Relaxed structures from a DFT study of a Si vacancy near the interface of SiO2 on 4H-SiC(11-20)

They can include metastable forms and reference structures, such as a clean host or a free molecule. Learned potentials proposed many of the starting structures, and made any amorphous part.

A periodic cell (C80H4O57Si105, charge +2), relaxed in r2SCAN:
246
Lattice="10.6618 0 0 0 10.0772 0 0.455 0.5969 26.1351" pbc="T T T"
C 8.082 2.143 0.523
Si 2.775 0.189 0.599
C 2.803 2.108 0.579
C 6.393 9.551 0.609
Si 8.095 0.245 0.701
Si 4.547 5.218 0.706
C 4.521 7.108 0.655
Si 6.311 7.656 0.661
Si 0.998 2.663 0.752
Si 6.311 2.758 0.759
C 0.908 4.56 0.777
C 6.315 4.63 0.82
Si 9.898 5.382 0.779
C 10.018 7.251 0.752
C 1.059 9.543 0.75
Si 1.143 7.701 0.88
Si 5.417 0.192 2.132
Si 9.001 2.759 2.121
Si 0.099 0.204 2.21
Si 3.672 2.701 2.169
C 3.658 4.584 2.235
Si 3.676 7.746 2.223
Si 9.021 7.804 2.236
C 3.647 9.65 2.187
C 8.988 9.688 2.228
C 0.099 2.086 2.258
C 5.439 2.078 2.261
C 9.004 4.649 2.273
Si 1.882 5.192 2.279
Si 7.228 5.249 2.308
C 7.245 7.135 2.251
C 1.94 7.063 2.378
Si 2.767 0.205 3.723
Si 8.107 0.229 3.741
C 2.774 2.095 3.741
C 8.112 2.117 3.72
Si 6.314 7.788 3.732
C 6.329 9.653 3.709
Si 0.987 2.711 3.785
Si 6.336 2.714 3.778
C 0.993 4.593 3.824
C 6.327 4.615 3.834
Si 4.551 5.225 3.762
Si 9.88 5.237 3.808
C 4.575 7.129 3.756
C 9.853 7.14 3.824
Si 0.999 7.748 3.828
C 0.999 9.637 3.762
Si 5.422 0.185 5.234
Si 0.115 0.196 5.299
C 0.103 2.087 5.326
C 5.457 2.076 5.33
Si 3.667 2.708 5.29
Si 8.984 2.709 5.289
C 3.691 4.611 5.323
C 8.975 4.622 5.344
Si 1.903 5.216 5.337
Si 3.678 7.774 5.255
C 3.66 9.644 5.276
C 8.997 9.65 5.29
Si 7.19 5.263 5.366
C 1.915 7.115 5.362
Si 8.959 7.785 5.351
C 7.081 7.231 5.482
C 6.125 7.904 6.45
Si 2.78 0.186 6.828
C 8.099 2.032 6.843
C 2.783 2.077 6.83
Si 4.622 5.252 6.833
C 4.8 7.224 6.78
C 6.309 9.393 6.772
C 1.003 9.625 6.844
Si 8.1 10.193 6.818
Si 1.002 2.696 6.86
Si 6.349 2.682 6.868
C 1.015 4.586 6.874
C 6.371 4.61 6.905
Si 9.902 5.21 6.861
C 9.863 7.107 6.876
Si 1.024 7.744 6.877
Si 3.758 7.76 8.344
Si 5.452 10.181 8.349
C 5.472 2.021 8.379
C 10.782 2.057 8.406
Si 3.69 2.683 8.362
Si 9.006 2.658 8.393
C 3.719 4.598 8.368
C 9.039 4.574 8.406
Si 7.276 5.143 8.447
Si 1.931 5.206 8.398
C 1.971 7.106 8.372
Si 9.069 7.714 8.447
C 3.675 9.622 8.366
C 8.979 9.584 8.38
Si 10.79 10.239 8.391
C 8.133 2.045 9.934
C 2.803 2.06 9.895
Si 6.359 2.646 9.941
C 1.056 4.568 9.94
Si 4.598 5.187 9.927
Si 9.949 5.184 9.948
C 4.654 7.082 9.856
C 9.958 7.081 9.941
Si 1.083 7.727 9.93
C 1.021 9.614 9.925
C 6.374 9.573 9.882
Si 2.8 10.245 9.918
Si 8.138 10.233 9.934
Si 1.025 2.679 9.957
C 6.376 4.561 9.954
Si 6.415 7.7 9.966
Si 3.686 2.666 11.44
Si 3.741 7.704 11.429
C 3.696 9.59 11.442
C 5.465 2.043 11.477
C 10.795 2.066 11.515
Si 9.026 2.671 11.482
C 3.723 4.55 11.459
C 9.061 4.559 11.467
Si 1.955 5.193 11.488
Si 7.288 5.175 11.499
C 1.968 7.089 11.45
C 7.326 7.073 11.453
Si 9.094 7.723 11.494
C 9.026 9.605 11.458
Si 5.457 10.226 11.461
Si 10.803 10.246 11.487
C 2.76 2.021 12.915
C 4.678 7.021 12.892
C 8.107 2.03 13.002
C 6.402 4.55 13.031
Si 4.621 5.141 13.019
Si 9.979 5.213 12.994
C 9.989 7.097 13.016
Si 1.108 7.73 13.026
Si 6.408 7.724 12.976
C 1.022 9.605 13.01
C 6.327 9.612 12.983
Si 2.786 10.22 12.999
Si 8.106 10.213 13.005
Si 1.042 2.711 13.079
Si 6.354 2.667 13.054
C 1.108 4.608 13.053
Si 3.881 7.664 14.405
Si 3.59 2.579 14.452
Si 8.998 2.716 14.46
C 9.062 4.595 14.49
Si 7.313 5.28 14.52
C 7.29 7.141 14.508
C 2.102 7.189 14.537
C 3.742 9.505 14.483
C 9.011 9.542 14.477
Si 10.721 10.204 14.526
C 5.377 2.021 14.574
C 10.743 2.022 14.599
C 3.75 4.483 14.595
Si 2.019 5.31 14.617
Si 9.049 7.686 14.552
Si 5.468 10.205 14.595
H 8.522 9.921 15.383
H 2.879 2.061 15.635
O 4.785 7.238 15.727
O 0.984 5.032 15.834
O 6.225 9.444 15.835
O 3.086 9.457 15.807
O 5.486 2.675 15.884
O 6.457 4.986 15.873
Si 10.04 5.292 15.942
O 9.728 6.904 15.866
O 0.586 9.447 15.866
O 8.463 2.32 15.968
O 0.349 2.411 16.006
Si 5.007 4.269 16.015
Si 6.317 7.797 15.994
Si 1.808 8.387 15.982
Si 9.691 2.777 16.966
O 9.616 4.4 17.232
O 4.36 4.61 17.433
O 6.96 7.456 17.438
O 1.665 7.582 17.356
O 9.673 2.03 18.356
Si 7.166 8.103 18.934
Si 4.546 4.284 19.005
Si 1.722 7.784 18.964
O 8.604 8.859 18.977
O 5.851 9.029 19.129
O 3.295 8.044 19.222
O 3.967 2.828 19.296
O 0.618 8.91 19.349
O 6.116 4.314 19.363
O 3.739 10.44 19.623
O 1.389 6.463 19.845
Si 9.304 2.094 19.93
O 3.752 5.344 19.9
Si 4.408 9.018 19.855
Si 9.827 9.196 20.01
Si 3.287 1.74 20.247
O 1.691 1.962 20.249
O 7.753 2.439 20.161
O 7.192 7.072 20.17
O 9.674 0.644 20.491
O 10.159 3.199 20.735
Si 6.87 3.687 20.654
Si 2.46 5.697 20.801
Si 0.985 2.965 21.301
O 1.759 4.379 21.397
O 7.734 4.851 21.351
O 9.713 8.377 21.393
O 4.604 8.636 21.413
Si 7.166 6.334 21.61
O 3.689 1.79 21.811
O 5.793 3.242 21.753
O 3.005 6.607 22.034
O 5.647 6.34 22.187
Si 4.402 7.358 22.381
Si 4.978 2.211 22.663
O 0.993 2.299 22.793
O 8.091 6.993 22.767
Si 8.972 8.345 22.817
O 5.873 0.921 22.988
O 7.983 9.58 23.138
Si 7.171 0.664 23.907
O 8.05 2.035 23.935
O 4.396 7.897 23.909
O 4.523 2.91 24.042
O 10.019 3.793 24.049
O 10.113 8.278 23.978
Si 0.836 3.144 24.152
O 2.198 4.04 24.346
O 7.562 4.578 24.445
Si 8.62 3.32 24.727
Si 3.62 3.689 25.103
Si 3.935 8.373 25.36
Si 10.277 8.999 25.398
O 6.453 10.477 25.378
O 4.298 5.116 25.53
Si 7.75 5.82 25.497
O 7.437 7.448 25.49
O 0.95 9.967 25.527
O 3.845 10.012 25.474
O 9.133 10.138 25.531
O 0.735 2.469 25.635
H 5.988 2.899 25.744
O 9.357 5.675 25.683
O 2.452 7.761 25.714
H 1.888 5.553 26.04

A periodic cell (C80H4O57Si105, charge +2), relaxed in r2SCAN:
246
Lattice="10.6618 0 0 0 10.0772 0 0.455 0.5969 26.1351" pbc="T T T"
C 8.103 2.122 0.532
Si 2.805 0.162 0.618
C 2.828 2.082 0.593
C 6.422 9.528 0.628
Si 8.122 0.225 0.711
Si 4.572 5.191 0.728
C 4.551 7.081 0.696
Si 6.339 7.634 0.701
Si 1.021 2.637 0.758
Si 6.333 2.735 0.772
C 0.931 4.536 0.784
C 6.337 4.606 0.835
Si 9.919 5.36 0.784
C 10.044 7.229 0.757
C 1.087 9.517 0.761
Si 1.172 7.675 0.89
Si 9.02 2.738 2.126
Si 0.126 0.18 2.216
Si 5.45 0.164 2.159
Si 3.696 2.671 2.183
Si 9.039 7.784 2.239
C 3.68 9.619 2.211
C 9.015 9.667 2.238
C 0.119 2.062 2.262
C 5.463 2.053 2.275
C 3.68 4.557 2.257
C 9.021 4.628 2.275
Si 1.904 5.165 2.287
Si 7.246 5.23 2.323
C 7.262 7.116 2.299
Si 3.712 7.721 2.269
C 1.976 7.037 2.391
Si 2.804 0.16 3.745
C 8.133 2.1 3.724
C 6.363 9.63 3.726
Si 8.135 0.212 3.75
C 2.792 2.054 3.752
Si 1.003 2.681 3.789
Si 6.354 2.684 3.796
C 1.001 4.563 3.82
Si 4.575 5.194 3.786
Si 9.893 5.214 3.806
C 4.615 7.094 3.846
C 9.889 7.119 3.805
Si 1.023 7.728 3.823
Si 6.372 7.771 3.83
C 1.031 9.613 3.772
C 6.349 4.6 3.85
Si 0.143 0.186 5.303
C 5.466 2.019 5.336
C 0.116 2.071 5.327
Si 3.681 2.652 5.298
Si 9.003 2.706 5.286
C 3.667 4.57 5.316
C 8.994 4.604 5.344
Si 1.884 5.189 5.335
Si 3.644 7.711 5.317
Si 9.055 7.772 5.338
C 3.706 9.583 5.326
C 9.024 9.643 5.301
Si 5.495 10.182 5.288
Si 7.223 5.25 5.384
C 1.901 7.085 5.363
C 7.179 7.221 5.535
Si 2.793 0.167 6.836
Si 8.174 0.178 6.842
C 2.784 2.054 6.833
C 8.103 2.07 6.837
C 6.802 7.896 6.843
C 6.415 9.381 6.832
Si 1.004 2.687 6.863
Si 6.328 2.677 6.855
C 1.01 4.572 6.871
C 6.304 4.605 6.867
Si 4.521 5.139 6.856
Si 9.905 5.215 6.861
C 9.917 7.116 6.854
Si 1.017 7.738 6.87
C 1.019 9.621 6.85
C 7.177 7.223 8.158
Si 7.227 5.251 8.348
C 3.702 9.583 8.342
C 5.461 2.024 8.373
C 10.777 2.078 8.403
Si 3.677 2.655 8.37
Si 9 2.703 8.391
C 3.668 4.571 8.395
C 8.996 4.603 8.379
Si 1.885 5.192 8.409
C 1.896 7.089 8.387
Si 3.637 7.712 8.374
Si 9.055 7.768 8.367
C 9.025 9.637 8.382
Si 5.491 10.185 8.374
Si 10.801 10.267 8.396
C 4.598 7.092 9.833
C 2.786 2.053 9.894
C 8.119 2.077 9.922
Si 6.347 2.69 9.927
C 1.013 4.578 9.941
C 6.36 4.604 9.897
Si 4.582 5.199 9.926
Si 9.899 5.21 9.924
C 9.897 7.109 9.9
Si 1.018 7.738 9.936
Si 6.361 7.768 9.852
C 1.017 9.625 9.924
C 6.353 9.631 9.919
Si 2.794 10.235 9.922
Si 8.131 10.264 9.93
Si 1.004 2.69 9.957
Si 3.668 2.684 11.437
C 3.691 4.568 11.449
C 9.027 4.587 11.449
C 1.923 7.108 11.443
C 7.272 7.113 11.373
Si 3.696 7.721 11.413
C 3.683 9.606 11.442
C 5.447 2.082 11.467
C 10.773 2.085 11.51
Si 9.003 2.7 11.473
Si 1.922 5.212 11.481
Si 7.253 5.215 11.451
Si 9.043 7.747 11.457
C 9.009 9.63 11.45
Si 5.444 10.266 11.46
Si 10.785 10.266 11.485
C 2.738 2.041 12.909
C 4.646 7.041 12.867
Si 6.38 7.748 12.926
C 8.085 2.056 12.993
Si 6.334 2.699 13.04
C 1.079 4.628 13.045
C 6.377 4.581 13
Si 4.595 5.162 13.006
Si 9.947 5.237 12.974
C 9.949 7.121 12.987
Si 1.071 7.75 13.017
C 1 9.625 13.007
C 6.306 9.639 12.977
Si 2.764 10.239 12.994
Si 8.085 10.238 12.996
Si 1.019 2.731 13.072
Si 3.57 2.6 14.445
Si 3.856 7.686 14.386
Si 8.975 2.738 14.451
C 9.035 4.617 14.473
Si 7.287 5.307 14.489
C 2.075 7.211 14.524
C 7.26 7.166 14.47
Si 9.018 7.709 14.525
C 3.723 9.526 14.475
C 8.99 9.564 14.467
Si 10.7 10.224 14.524
C 5.358 2.046 14.563
C 10.722 2.043 14.592
C 3.725 4.505 14.588
Si 1.992 5.333 14.607
Si 5.45 10.226 14.585
H 8.498 9.938 15.375
H 2.861 2.08 15.629
O 4.763 7.255 15.705
O 6.434 5.011 15.845
O 0.955 5.06 15.823
O 9.697 6.929 15.841
O 3.067 9.476 15.799
O 6.203 9.462 15.827
O 5.465 2.697 15.875
Si 10.01 5.318 15.923
O 0.567 9.465 15.865
O 8.446 2.342 15.963
O 0.333 2.439 15.995
Si 4.988 4.292 16.004
Si 6.297 7.815 15.97
Si 1.79 8.406 15.975
Si 9.677 2.805 16.956
O 9.589 4.427 17.218
O 4.361 4.624 17.435
O 6.943 7.471 17.416
O 1.666 7.597 17.351
O 9.68 2.059 18.348
Si 7.165 8.1 18.919
Si 4.55 4.283 19.003
Si 1.728 7.784 18.96
O 8.607 8.85 18.967
O 5.854 9.027 19.139
O 3.302 8.039 19.226
O 3.982 2.82 19.289
O 0.623 8.907 19.349
O 6.118 4.317 19.367
O 3.74 10.434 19.636
O 1.397 6.464 19.846
Si 9.311 2.099 19.921
O 3.752 5.331 19.909
Si 4.412 9.014 19.866
Si 9.828 9.193 20.001
Si 3.299 1.742 20.249
O 7.76 2.44 20.151
O 7.197 7.064 20.154
O 1.704 1.972 20.252
O 9.677 0.644 20.47
O 10.164 3.193 20.744
Si 6.879 3.686 20.652
Si 2.464 5.698 20.808
Si 0.992 2.967 21.306
O 7.747 4.849 21.345
O 1.754 4.386 21.411
O 9.716 8.384 21.391
O 4.606 8.634 21.427
Si 7.176 6.333 21.598
O 3.705 1.796 21.813
O 5.817 3.231 21.762
O 3.015 6.604 22.044
O 5.658 6.336 22.179
Si 4.414 7.351 22.391
Si 4.996 2.203 22.668
O 1.01 2.291 22.795
O 8.099 6.99 22.76
Si 8.984 8.339 22.818
O 5.88 0.908 23.006
O 7.995 9.57 23.153
Si 7.18 0.651 23.922
O 8.061 2.019 23.948
O 4.427 7.871 23.93
O 10.128 8.265 23.978
O 4.546 2.902 24.05
O 10.038 3.773 24.063
Si 0.856 3.126 24.16
O 2.218 4.021 24.361
O 7.58 4.563 24.457
Si 8.637 3.304 24.737
Si 3.642 3.671 25.116
Si 3.969 8.345 25.384
Si 10.304 8.978 25.402
O 6.477 10.455 25.398
Si 7.77 5.801 25.514
O 7.463 7.43 25.524
O 0.984 9.939 25.535
O 3.88 9.983 25.497
O 9.165 10.122 25.543
O 0.759 2.444 25.641
O 4.315 5.098 25.552
O 9.378 5.655 25.689
O 2.484 7.732 25.729
H 6.007 2.881 25.757
H 1.909 5.53 26.046

A periodic cell (C80H4O57Si105), relaxed in r2SCAN:
246
Lattice="10.6618 0 0 0 10.0772 0 0.455 0.5969 26.1351" pbc="T T T"
C 8.117 2.135 0.512
Si 2.816 0.174 0.611
C 2.835 2.096 0.579
Si 6.353 7.646 0.641
C 6.429 9.543 0.594
Si 8.133 0.232 0.699
Si 4.583 5.206 0.713
C 4.563 7.096 0.651
C 10.064 7.241 0.732
C 1.099 9.532 0.747
Si 1.031 2.653 0.763
Si 6.343 2.747 0.755
C 0.944 4.549 0.773
C 6.349 4.618 0.807
Si 9.931 5.372 0.778
Si 1.188 7.688 0.882
Si 5.461 0.176 2.137
Si 9.033 2.751 2.128
Si 0.14 0.19 2.215
C 5.473 2.062 2.242
Si 3.709 2.688 2.178
C 3.696 4.571 2.236
C 7.283 7.131 2.195
Si 3.735 7.731 2.243
Si 9.061 7.791 2.225
C 3.69 9.635 2.183
C 9.029 9.678 2.215
C 0.131 2.074 2.256
C 9.038 4.642 2.263
Si 1.922 5.18 2.285
Si 7.259 5.248 2.303
C 1.999 7.051 2.365
Si 2.817 0.181 3.737
Si 8.143 0.215 3.744
C 2.805 2.072 3.731
C 8.145 2.109 3.711
Si 6.387 7.769 3.749
C 6.37 9.645 3.691
Si 1.025 2.697 3.789
Si 6.363 2.704 3.77
C 1.027 4.579 3.816
C 6.359 4.595 3.81
Si 4.589 5.214 3.782
Si 9.918 5.233 3.805
C 4.628 7.115 3.769
C 9.941 7.135 3.774
Si 1.063 7.739 3.819
C 1.046 9.625 3.755
Si 5.478 0.171 5.248
C 7.348 7.104 5.162
Si 0.155 0.184 5.3
C 0.143 2.074 5.319
C 5.47 2.08 5.295
Si 3.691 2.689 5.286
Si 9.029 2.71 5.284
C 3.696 4.574 5.315
C 9.024 4.598 5.33
Si 1.926 5.212 5.343
Si 7.24 5.245 5.347
Si 3.75 7.743 5.312
Si 9.044 7.769 5.319
C 3.704 9.624 5.283
C 9.042 9.65 5.281
C 1.943 7.108 5.352
Si 2.812 0.165 6.834
Si 8.155 0.171 6.82
C 2.803 2.06 6.83
C 8.145 2.082 6.828
Si 6.358 2.674 6.845
C 9.923 7.112 6.85
C 1.032 9.619 6.846
C 6.378 9.791 6.784
Si 1.026 2.69 6.863
C 1.028 4.579 6.874
C 6.356 4.579 6.867
Si 4.578 5.197 6.876
Si 9.912 5.215 6.863
C 4.433 7.031 6.878
Si 1.042 7.73 6.875
C 5.464 2.049 8.387
C 10.794 2.06 8.405
Si 3.682 2.667 8.382
Si 9.019 2.684 8.385
C 3.688 4.549 8.408
C 9.022 4.568 8.392
Si 1.915 5.199 8.414
Si 7.232 5.192 8.413
C 1.907 7.097 8.419
Si 3.7 7.72 8.405
Si 9.005 7.736 8.362
C 3.687 9.604 8.38
C 9.015 9.618 8.373
Si 5.467 10.205 8.366
Si 10.796 10.244 8.389
C 7.301 7.024 8.539
C 2.784 2.044 9.912
C 8.118 2.053 9.924
Si 6.338 2.664 9.944
C 6.344 4.546 9.948
Si 4.575 5.184 9.942
Si 9.905 5.201 9.927
C 4.572 7.079 9.931
C 9.906 7.096 9.924
Si 1.019 7.724 9.944
Si 6.336 7.718 9.926
C 1.008 9.613 9.936
C 6.34 9.604 9.92
Si 2.789 10.231 9.924
Si 8.118 10.235 9.915
Si 1.011 2.68 9.956
C 1.022 4.568 9.952
Si 3.66 2.666 11.446
C 5.436 2.049 11.49
C 10.766 2.07 11.518
Si 8.995 2.68 11.467
C 3.684 4.548 11.478
C 9.024 4.568 11.462
Si 1.917 5.198 11.491
Si 7.244 5.192 11.474
C 1.91 7.092 11.476
C 7.262 7.09 11.468
Si 3.686 7.699 11.452
Si 9.032 7.723 11.465
C 3.667 9.589 11.466
C 8.996 9.61 11.457
Si 5.433 10.237 11.463
Si 10.773 10.247 11.481
C 2.725 2.022 12.927
C 4.632 7.022 12.923
C 8.075 2.036 13.001
Si 6.32 2.675 13.049
C 6.366 4.557 13.033
Si 4.584 5.145 13.022
Si 9.936 5.219 12.98
C 9.937 7.102 13.013
Si 1.056 7.732 13.027
Si 6.365 7.727 12.975
C 0.986 9.608 13.021
C 6.293 9.617 12.998
Si 2.753 10.22 13.002
Si 8.072 10.215 12.993
Si 1.008 2.713 13.074
C 1.067 4.61 13.063
Si 3.842 7.668 14.421
Si 3.555 2.58 14.454
Si 8.961 2.719 14.452
C 9.023 4.599 14.49
Si 7.272 5.287 14.511
C 7.246 7.148 14.519
C 2.058 7.195 14.549
Si 9.005 7.691 14.54
C 3.708 9.51 14.495
C 8.974 9.546 14.476
Si 10.683 10.206 14.524
C 5.344 2.027 14.578
C 10.706 2.025 14.598
C 3.71 4.485 14.606
Si 1.977 5.314 14.616
Si 5.436 10.21 14.594
H 8.479 9.926 15.378
H 2.856 2.064 15.646
O 0.946 5.042 15.844
O 4.744 7.252 15.759
O 3.044 9.468 15.822
O 5.457 2.681 15.894
O 6.422 4.994 15.876
Si 10 5.301 15.929
O 9.689 6.913 15.865
O 0.544 9.456 15.879
O 6.187 9.454 15.851
O 8.433 2.326 15.973
O 0.321 2.419 16.008
Si 4.974 4.273 16.006
Si 6.282 7.807 15.991
Si 1.767 8.396 15.976
Si 9.664 2.792 16.955
O 9.581 4.412 17.232
O 4.342 4.61 17.441
O 6.935 7.474 17.444
O 1.646 7.593 17.362
O 9.661 2.051 18.355
Si 7.167 8.122 18.925
Si 4.552 4.279 19
Si 1.731 7.791 18.959
O 8.612 8.87 18.974
O 5.86 9.06 19.147
O 3.312 8.03 19.216
O 4.01 2.808 19.3
O 6.122 4.329 19.36
O 0.637 8.926 19.358
O 3.706 10.427 19.626
Si 9.306 2.106 19.927
O 3.745 5.319 19.91
O 1.397 6.477 19.854
Si 4.41 9.02 19.855
Si 9.838 9.206 20.005
O 7.756 2.447 20.171
O 7.198 7.088 20.16
Si 3.302 1.741 20.253
O 1.711 1.994 20.251
O 9.682 0.655 20.483
O 10.165 3.203 20.74
Si 6.873 3.701 20.653
Si 2.464 5.704 20.81
Si 0.99 2.977 21.312
O 7.748 4.865 21.334
O 1.743 4.401 21.413
O 9.734 8.385 21.384
O 4.605 8.642 21.413
Si 7.182 6.349 21.6
O 5.793 3.266 21.749
O 3.718 1.779 21.811
O 3.022 6.612 22.036
O 5.663 6.351 22.173
Si 4.418 7.365 22.389
Si 5.005 2.214 22.666
O 8.117 7.002 22.746
O 1.016 2.296 22.792
Si 9 8.352 22.816
O 5.923 0.937 22.965
O 8.011 9.588 23.118
Si 7.213 0.676 23.904
O 8.098 2.041 23.914
O 4.426 7.901 23.909
O 4.548 2.901 24.043
O 10.058 3.793 24.044
O 10.148 8.285 23.962
Si 0.871 3.142 24.162
O 2.239 4.029 24.334
O 7.605 4.576 24.427
Si 8.659 3.319 24.736
Si 3.652 3.678 25.12
O 7.456 7.435 25.445
Si 3.975 8.365 25.375
Si 10.318 8.993 25.398
O 6.492 10.489 25.36
O 4.331 5.108 25.527
Si 7.779 5.812 25.495
O 0.984 9.969 25.519
O 3.887 10.005 25.473
O 9.166 10.129 25.514
O 0.77 2.465 25.634
H 6.031 2.901 25.727
O 9.389 5.671 25.675
O 2.487 7.757 25.699
H 1.927 5.543 26.039

A periodic cell (C80H4O57Si105, charge +1, net moment 1 μB), relaxed in r2SCAN:
246
Lattice="10.6618 0 0 0 10.0772 0 0.455 0.5969 26.1351" pbc="T T T"
C 8.079 2.143 0.527
Si 2.774 0.188 0.609
C 2.801 2.109 0.584
C 6.389 9.551 0.613
Si 8.091 0.242 0.711
Si 4.545 5.22 0.716
C 4.519 7.109 0.658
Si 6.311 7.655 0.666
Si 0.996 2.663 0.764
Si 6.307 2.758 0.769
C 0.907 4.559 0.782
C 6.312 4.629 0.825
Si 9.895 5.382 0.788
C 10.017 7.251 0.754
C 1.057 9.544 0.755
Si 1.142 7.7 0.888
Si 5.417 0.189 2.148
Si 8.998 2.759 2.133
Si 0.097 0.201 2.219
Si 3.672 2.702 2.18
C 3.658 4.585 2.241
C 7.24 7.139 2.238
Si 3.68 7.747 2.238
Si 9.012 7.802 2.242
C 3.643 9.651 2.188
C 8.986 9.688 2.231
C 0.097 2.085 2.263
C 5.438 2.078 2.265
C 9.002 4.649 2.276
Si 1.883 5.192 2.287
Si 7.225 5.257 2.315
C 1.94 7.063 2.38
Si 2.769 0.201 3.734
C 2.772 2.095 3.744
C 8.111 2.117 3.724
C 6.326 9.655 3.709
Si 8.099 0.225 3.751
Si 0.988 2.709 3.792
Si 6.333 2.722 3.786
C 0.993 4.591 3.826
C 6.33 4.62 3.837
Si 4.554 5.235 3.773
Si 9.879 5.237 3.814
C 4.576 7.133 3.758
C 9.85 7.139 3.821
Si 0.993 7.745 3.833
Si 6.331 7.779 3.762
C 0.997 9.635 3.764
Si 0.11 0.189 5.304
Si 5.434 0.186 5.258
C 0.104 2.082 5.33
C 5.452 2.091 5.326
Si 3.671 2.715 5.293
Si 8.986 2.709 5.294
C 3.688 4.614 5.33
C 8.98 4.615 5.347
Si 1.903 5.222 5.339
Si 3.687 7.765 5.282
C 3.659 9.646 5.274
C 8.992 9.646 5.298
Si 7.201 5.285 5.37
C 1.902 7.117 5.356
C 7.099 7.226 5.438
Si 8.944 7.771 5.354
C 6.136 7.908 6.475
Si 2.788 0.18 6.825
C 8.1 2.039 6.846
C 2.785 2.074 6.833
Si 4.618 5.273 6.843
C 4.75 7.215 6.773
C 6.302 9.448 6.76
C 1.005 9.622 6.847
Si 8.081 10.196 6.824
Si 1.006 2.692 6.86
Si 6.347 2.695 6.863
C 1.017 4.582 6.876
C 6.37 4.623 6.907
Si 9.904 5.208 6.862
C 9.865 7.105 6.88
Si 1.023 7.739 6.876
Si 3.766 7.744 8.331
Si 5.469 10.183 8.334
C 5.474 2.026 8.381
C 10.782 2.052 8.408
Si 3.693 2.681 8.362
Si 9.006 2.659 8.389
C 3.717 4.589 8.374
C 9.04 4.571 8.409
Si 1.934 5.203 8.397
Si 7.277 5.162 8.448
C 1.97 7.101 8.375
Si 9.063 7.708 8.444
C 3.685 9.615 8.365
C 8.983 9.58 8.382
Si 10.79 10.232 8.388
C 8.134 2.041 9.934
C 2.804 2.052 9.896
Si 6.36 2.646 9.935
C 1.057 4.562 9.942
Si 4.6 5.183 9.923
Si 9.95 5.181 9.944
C 4.658 7.077 9.86
C 9.959 7.077 9.943
Si 1.084 7.721 9.925
Si 6.428 7.685 9.942
C 1.025 9.609 9.926
C 6.378 9.566 9.883
Si 2.807 10.236 9.909
Si 8.138 10.227 9.929
Si 1.028 2.673 9.953
C 6.378 4.556 9.957
Si 3.688 2.659 11.435
Si 3.749 7.698 11.421
C 3.7 9.583 11.442
C 5.467 2.036 11.476
C 10.796 2.061 11.516
Si 9.027 2.666 11.476
C 3.725 4.543 11.46
C 9.063 4.553 11.467
Si 1.958 5.188 11.483
Si 7.289 5.172 11.493
C 1.972 7.084 11.45
C 7.328 7.069 11.453
Si 9.095 7.718 11.488
C 9.029 9.601 11.459
Si 5.463 10.216 11.451
Si 10.806 10.24 11.481
C 2.762 2.015 12.915
C 4.681 7.015 12.892
C 8.109 2.025 13.002
Si 6.355 2.66 13.046
C 6.404 4.544 13.031
Si 4.624 5.136 13.013
Si 9.981 5.208 12.988
C 9.992 7.092 13.016
Si 1.112 7.724 13.019
Si 6.412 7.718 12.967
C 1.025 9.599 13.009
C 6.33 9.606 12.982
Si 2.791 10.213 12.991
Si 8.109 10.207 12.999
Si 1.044 2.705 13.073
C 1.11 4.602 13.053
Si 3.592 2.574 14.447
Si 3.885 7.658 14.4
Si 8.999 2.711 14.454
C 9.064 4.59 14.488
Si 7.314 5.276 14.515
C 7.292 7.137 14.506
C 2.105 7.184 14.536
Si 9.052 7.681 14.546
C 3.746 9.499 14.479
C 9.014 9.536 14.474
Si 10.724 10.198 14.52
C 5.378 2.016 14.57
C 10.744 2.017 14.597
C 3.752 4.477 14.593
Si 2.021 5.305 14.611
Si 5.471 10.199 14.587
H 8.526 9.916 15.381
H 2.885 2.059 15.634
O 4.787 7.236 15.729
O 0.987 5.03 15.833
O 6.227 9.441 15.833
O 3.088 9.455 15.805
O 5.492 2.671 15.881
O 6.46 4.984 15.872
Si 10.043 5.289 15.934
O 9.729 6.9 15.865
O 0.589 9.444 15.865
O 8.465 2.317 15.967
O 0.352 2.405 16.006
Si 5.01 4.264 16.006
Si 6.32 7.794 15.986
Si 1.811 8.384 15.973
Si 9.693 2.776 16.96
O 9.62 4.399 17.23
O 4.365 4.603 17.429
O 6.959 7.457 17.437
O 1.667 7.584 17.354
O 9.669 2.035 18.355
Si 7.164 8.104 18.93
Si 4.548 4.285 19
Si 1.72 7.788 18.959
O 8.6 8.864 18.982
O 5.849 9.031 19.129
O 3.291 8.054 19.224
O 3.958 2.835 19.302
O 0.614 8.911 19.347
O 6.116 4.31 19.362
O 3.746 10.448 19.625
O 1.391 6.466 19.841
Si 9.306 2.1 19.93
O 3.757 5.354 19.89
Si 4.408 9.023 19.858
Si 9.825 9.2 20.013
O 7.756 2.443 20.169
O 7.188 7.071 20.165
Si 3.288 1.744 20.255
O 1.691 1.957 20.258
O 9.677 0.65 20.488
O 10.164 3.205 20.731
Si 6.868 3.69 20.659
Si 2.466 5.702 20.795
Si 0.987 2.968 21.306
O 1.767 4.379 21.386
O 7.731 4.856 21.35
O 9.716 8.386 21.397
O 4.603 8.64 21.415
Si 7.164 6.34 21.61
O 3.692 1.791 21.817
O 5.786 3.247 21.752
O 3.007 6.611 22.028
O 5.646 6.348 22.186
Si 4.4 7.365 22.389
Si 4.979 2.216 22.674
O 0.992 2.309 22.797
O 8.093 7.001 22.758
Si 8.972 8.354 22.824
O 5.88 0.93 22.988
O 7.981 9.589 23.133
Si 7.175 0.672 23.918
O 8.053 2.042 23.935
O 4.388 7.903 23.912
O 4.521 2.918 24.046
O 10.112 8.286 23.981
O 10.018 3.796 24.052
Si 0.835 3.151 24.163
O 2.2 4.042 24.345
O 7.564 4.582 24.447
Si 8.62 3.324 24.742
Si 3.618 3.691 25.117
Si 3.934 8.374 25.372
Si 10.274 9 25.41
O 6.452 10.484 25.379
O 4.296 5.12 25.534
Si 7.745 5.821 25.508
O 7.426 7.447 25.48
O 0.942 9.974 25.531
O 3.842 10.014 25.476
O 9.124 10.137 25.531
O 0.735 2.474 25.64
H 5.988 2.905 25.748
O 9.354 5.676 25.688
O 2.446 7.765 25.712
H 1.887 5.554 26.046
